Relaxed structures: Fm-3m MnSe(100) on F-43m GaAs(100)

2 cells of MnSe(100) on 4 of GaAs(100), with [011] along [01-1]; the film is strained by +4.7% and +4.6% in the plane and −2.2% along its normal. The learned potential PET-MAD placed the film on the substrate, for up to three pairs of terminations. DFT then relaxed up to 6 Å on each side of the interface, with the rest of the substrate held and the rest of the film rigid, and the same atoms of each slab alone.

The interface (32 As, 32 Ga, 36 Mn and 36 Se atoms), relaxed in r2SCAN+rVV10:
136
Lattice="0 7.9899 0 -7.9899 0 0 0 0 57.6" pbc="T T F"
Ga 0.001 -0.001 6.795
Ga -3.994 3.994 6.795
As -3.998 1.708 6.889
As -0.006 2.286 6.889
As -0.003 5.703 6.889
As -4.001 6.281 6.889
Ga -5.996 1.995 8.397
Ga -2.002 1.996 8.396
Ga -5.997 5.991 8.396
Ga -2.001 5.99 8.397
As -5.991 3.991 9.843
As -2 3.992 9.844
As -5.995 7.987 9.844
As -1.996 7.986 9.843
Ga -3.995 0 11.252
Ga 0 0 11.252
Ga -3.995 3.995 11.252
Ga 0 3.995 11.252
As -3.995 1.998 12.664
As 0 1.998 12.664
As -3.995 5.992 12.664
As 0 5.992 12.664
Ga -5.992 1.998 14.077
Ga -1.998 1.998 14.077
Ga -5.992 5.992 14.077
Ga -1.998 5.992 14.077
As -5.992 0 15.489
As -1.998 0 15.489
As -5.992 3.995 15.489
As -1.998 3.995 15.489
Ga -3.995 0 16.901
Ga 0 0 16.901
Ga -3.995 3.995 16.901
Ga 0 3.995 16.901
As -3.995 1.998 18.314
As 0 1.998 18.314
As -3.995 5.992 18.314
As 0 5.992 18.314
Ga -5.992 1.998 19.726
Ga -1.998 1.998 19.726
Ga -5.992 5.992 19.726
Ga -1.998 5.992 19.726
As -5.992 0 21.139
As -1.998 0 21.139
As -5.992 3.995 21.139
As -1.998 3.995 21.139
Ga -3.995 0.002 22.549
Ga 0 3.997 22.549
Ga 0 0.002 22.571
Ga -3.995 3.996 22.571
As -3.996 1.983 23.979
As -0.002 2.016 23.979
As -3.995 6.01 23.978
As 0 5.979 23.978
Ga -5.994 2 25.409
Ga -1.999 2 25.409
Ga -5.993 5.997 25.408
Ga -1.998 5.993 25.408
As -6.259 0.004 26.839
As -1.737 0.001 26.837
As -5.732 3.999 26.837
As -2.264 3.997 26.839
Ga -3.997 0.004 27.606
Ga -0.002 3.998 27.606
Mn -6.323 0.006 29.484
Mn -1.644 0.004 29.482
Se -3.995 1.9 29.495
Se 0.001 2.104 29.496
Mn -5.639 4.002 29.482
Mn -2.328 3.999 29.484
Se -7.988 5.894 29.495
Se -3.993 6.099 29.496
Se -6.055 0.005 32.091
Se -1.961 0.005 32.099
Mn -4.002 1.909 32.106
Mn -0.006 2.1 32.106
Se -5.956 4 32.099
Se -2.06 4 32.091
Mn -0.007 5.904 32.106
Mn -4.001 6.095 32.106
Mn -6.016 0.005 34.727
Mn -2.021 0.005 34.727
Se -4.019 2.003 34.727
Se -0.024 2.003 34.727
Mn -6.016 4 34.727
Mn -2.021 4 34.727
Se -4.019 5.998 34.727
Se -0.024 5.998 34.727
Se -6.021 0.005 37.366
Se -2.026 0.005 37.366
Mn -4.023 2.003 37.366
Mn -0.028 2.003 37.366
Se -6.021 4 37.366
Se -2.026 4 37.366
Mn -4.023 5.998 37.366
Mn -0.028 5.998 37.366
Mn -6.026 0.005 40.005
Mn -2.031 0.005 40.005
Se -4.028 2.003 40.005
Se -0.033 2.003 40.005
Mn -6.026 4 40.005
Mn -2.031 4 40.005
Se -4.028 5.998 40.005
Se -0.033 5.998 40.005
Se -6.03 0.005 42.643
Se -2.035 0.005 42.643
Mn -4.033 2.003 42.643
Mn -0.038 2.003 42.643
Se -6.03 4 42.643
Se -2.035 4 42.643
Mn -4.033 5.998 42.643
Mn -0.038 5.998 42.643
Mn -6.035 0.005 45.282
Mn -2.04 0.005 45.282
Se -4.038 2.003 45.282
Se -0.043 2.003 45.282
Mn -6.035 4 45.282
Mn -2.04 4 45.282
Se -4.038 5.998 45.282
Se -0.043 5.998 45.282
Se -6.035 0.001 47.923
Se -2.04 0.001 47.923
Se -6.035 3.996 47.923
Se -2.04 3.996 47.923
Mn -4.035 2.005 48.014
Mn -0.04 2.005 48.014
Mn -4.035 5.999 48.014
Mn -0.04 6 48.014
Mn -6.031 0.011 50.512
Mn -2.036 0.013 50.512
Mn -6.031 4.006 50.512
Mn -2.036 4.008 50.512
Se -4.038 1.998 50.709
Se -0.043 1.999 50.709
Se -4.038 5.993 50.709
Se -0.043 5.994 50.709

The strained slab of Fm-3m MnSe(100) alone (36 Mn and 36 Se atoms), relaxed in r2SCAN+rVV10:
72
Lattice="0 7.9899 0 -7.9899 0 0 0 0 34.56" pbc="T T F"
Se -4 2.002 6.63
Se -0.005 2.004 6.63
Se -4 5.999 6.63
Se -0.005 5.997 6.63
Mn -5.943 0.01 6.847
Mn -1.946 0.009 6.847
Mn -5.941 4.004 6.847
Mn -1.948 4.005 6.847
Mn -4.035 2.006 9.282
Mn -0.04 2.006 9.282
Mn -4.035 6.001 9.282
Mn -0.04 6.001 9.282
Se -6.015 0.007 9.388
Se -2.02 0.007 9.388
Se -6.014 4.002 9.388
Se -2.02 4.002 9.388
Mn -5.994 0.008 12.002
Mn -1.999 0.008 12.002
Se -3.997 2.005 12.002
Se -0.002 2.005 12.002
Mn -5.994 4.003 12.002
Mn -1.999 4.003 12.002
Se -3.997 6 12.002
Se -0.002 6 12.002
Se -5.999 0.008 14.64
Se -2.004 0.008 14.64
Mn -4.001 2.005 14.64
Mn -0.006 2.005 14.64
Se -5.999 4.003 14.64
Se -2.004 4.003 14.64
Mn -4.001 6 14.64
Mn -0.006 6 14.64
Mn -6.004 0.008 17.279
Mn -2.009 0.008 17.279
Se -4.006 2.005 17.279
Se -0.011 2.005 17.279
Mn -6.004 4.003 17.279
Mn -2.009 4.003 17.279
Se -4.006 6 17.279
Se -0.011 6 17.279
Se -6.008 0.008 19.918
Se -2.014 0.008 19.918
Mn -4.011 2.005 19.918
Mn -0.016 2.005 19.918
Se -6.008 4.003 19.918
Se -2.014 4.003 19.918
Mn -4.011 6 19.918
Mn -0.016 6 19.918
Mn -6.013 0.008 22.556
Mn -2.018 0.008 22.556
Se -4.016 2.005 22.556
Se -0.021 2.005 22.556
Mn -6.013 4.003 22.556
Mn -2.018 4.003 22.556
Se -4.016 6 22.556
Se -0.021 6 22.556
Se -6.013 0.003 25.197
Se -2.018 0.003 25.197
Se -6.013 3.998 25.197
Se -2.018 3.998 25.197
Mn -4.013 2.007 25.289
Mn -0.018 2.007 25.289
Mn -4.013 6.002 25.289
Mn -0.018 6.003 25.289
Mn -6.009 0.014 27.786
Mn -2.014 0.015 27.786
Mn -6.009 4.008 27.786
Mn -2.014 4.01 27.786
Se -4.016 2.001 27.983
Se -0.021 2.002 27.984
Se -4.016 5.996 27.983
Se -0.021 5.997 27.984

The interface (32 As, 32 Ga, 36 Mn and 36 Se atoms), relaxed in r2SCAN+rVV10:
136
Lattice="0 7.9899 0 -7.9899 0 0 0 0 60.48" pbc="T T F"
As -3.993 1.977 6.705
As -7.988 5.972 6.705
Ga -5.493 1.994 8.49
Ga -2.501 1.994 8.497
Ga -6.496 5.989 8.497
Ga -1.498 5.989 8.49
As -5.992 3.991 9.818
As -1.999 3.994 9.817
As -5.993 7.989 9.817
As -1.997 7.986 9.818
Ga -0.001 3.974 11.249
Ga -3.996 7.969 11.249
Ga 0 0.022 11.25
Ga -3.995 4.017 11.25
As -3.995 1.998 12.665
As 0 1.998 12.665
As -3.995 5.992 12.665
As 0 5.992 12.665
Ga -5.992 1.998 14.077
Ga -1.998 1.998 14.077
Ga -5.992 5.992 14.077
Ga -1.998 5.992 14.077
As -5.992 0 15.49
As -1.998 0 15.49
As -5.992 3.995 15.49
As -1.998 3.995 15.49
Ga -3.995 0 16.902
Ga 0 0 16.902
Ga -3.995 3.995 16.902
Ga 0 3.995 16.902
As -3.995 1.998 18.314
As 0 1.998 18.314
As -3.995 5.992 18.314
As 0 5.992 18.314
Ga -5.992 1.998 19.727
Ga -1.998 1.998 19.727
Ga -5.992 5.992 19.727
Ga -1.998 5.992 19.727
As -5.992 0 21.139
As -1.998 0 21.139
As -5.992 3.995 21.139
As -1.998 3.995 21.139
Ga -3.995 0 22.552
Ga 0 0 22.552
Ga -3.995 3.995 22.552
Ga 0 3.995 22.552
As -3.973 1.998 23.965
As -0.018 1.998 23.984
As -7.967 5.993 23.965
As -4.012 5.993 23.984
Ga -5.973 2.001 25.357
Ga -2.017 2 25.446
Ga -6.011 5.994 25.446
Ga -1.978 5.995 25.357
As -5.934 0.049 26.84
As -5.931 3.952 26.842
As -1.938 4.044 26.841
As -1.938 7.947 26.842
Ga -7.925 0.485 28.2
Ga -7.924 3.518 28.199
Ga -3.928 4.478 28.202
Ga -3.931 7.511 28.199
As -0.625 2.002 29.894
As -4.619 5.995 29.895
Se -5.614 0.036 32.392
Mn -7.463 2.009 32.412
Se -5.602 3.961 32.392
Se -1.608 4.043 32.391
Mn -3.468 6.007 32.412
Se -1.617 7.968 32.393
Mn -3.53 2.027 32.585
Mn -7.526 6.019 32.585
Mn -5.615 0.004 35.013
Mn -1.621 0.022 35.014
Mn -5.615 4.014 35.013
Mn -1.619 4.002 35.013
Se -7.62 2.006 35.057
Se -3.608 2.004 35.109
Se -7.603 5.999 35.109
Se -3.625 6.001 35.057
Se -5.596 0.01 37.689
Se -1.601 0.01 37.689
Mn -7.593 2.007 37.689
Mn -3.598 2.007 37.689
Se -5.596 4.005 37.689
Se -1.601 4.005 37.689
Mn -7.593 6.002 37.689
Mn -3.598 6.002 37.689
Mn -5.6 0.01 40.327
Mn -1.605 0.01 40.327
Se -7.598 2.007 40.327
Se -3.603 2.007 40.327
Mn -5.6 4.005 40.327
Mn -1.605 4.005 40.327
Se -7.598 6.002 40.327
Se -3.603 6.002 40.327
Se -5.605 0.01 42.966
Se -1.61 0.01 42.966
Mn -7.603 2.007 42.966
Mn -3.608 2.007 42.966
Se -5.605 4.005 42.966
Se -1.61 4.005 42.966
Mn -7.603 6.002 42.966
Mn -3.608 6.002 42.966
Mn -5.61 0.01 45.605
Mn -1.615 0.01 45.605
Se -7.607 2.007 45.605
Se -3.612 2.007 45.605
Mn -5.61 4.005 45.605
Mn -1.615 4.005 45.605
Se -7.607 6.002 45.605
Se -3.612 6.002 45.605
Se -5.615 0.01 48.243
Se -1.62 0.01 48.243
Mn -7.612 2.007 48.243
Mn -3.617 2.007 48.243
Se -5.615 4.005 48.243
Se -1.62 4.005 48.243
Mn -7.612 6.002 48.243
Mn -3.617 6.002 48.243
Se -7.612 2.002 50.884
Se -3.617 2.003 50.884
Se -7.612 5.997 50.884
Se -3.617 5.997 50.884
Mn -5.612 0.012 50.976
Mn -1.617 0.011 50.976
Mn -5.612 4.007 50.976
Mn -1.617 4.006 50.976
Mn -7.608 2.015 53.473
Mn -3.613 2.013 53.473
Mn -7.608 6.01 53.473
Mn -3.613 6.008 53.473
Se -5.615 0.006 53.67
Se -1.62 0.005 53.67
Se -5.615 4.001 53.67
Se -1.62 4 53.67
